Relaxed crystal structures

Ca5Cu2N4 (P4/ncc), relaxed in r2SCAN:
{"group": "P4/ncc", "origin": 2, "cell": {"a": 7.968, "c": 12.321}, "sites": [["Ca", "4c", 0.25, 0.25, 0.1386], ["Ca", "16g", 0.078, 0.6331, 0.0899], ["Cu", "8f", 0.0924, 0.9076, 0.25], ["N", "16g", 0.052, 0.6365, 0.895]]}

Ba3ScN3 (P63/m), relaxed in r2SCAN:
{"group": "P6_3/m", "cell": {"a": 8.393, "c": 5.679}, "sites": [["Ba", "6h", 0.3503, 0.073, 0.25], ["Sc", "2c", "1/3", "2/3", 0.25], ["N", "6h", 0.1182, 0.7157, 0.25]]}

Sr5Cu2N4 (P4/ncc), relaxed in r2SCAN:
{"group": "P4/ncc", "origin": 2, "cell": {"a": 8.605, "c": 12.568}, "sites": [["Sr", "4c", 0.25, 0.25, 0.1452], ["Sr", "16g", 0.0765, 0.6329, 0.0942], ["Cu", "8f", 0.0923, 0.9077, 0.25], ["N", "16g", 0.0503, 0.6402, 0.8907]]}
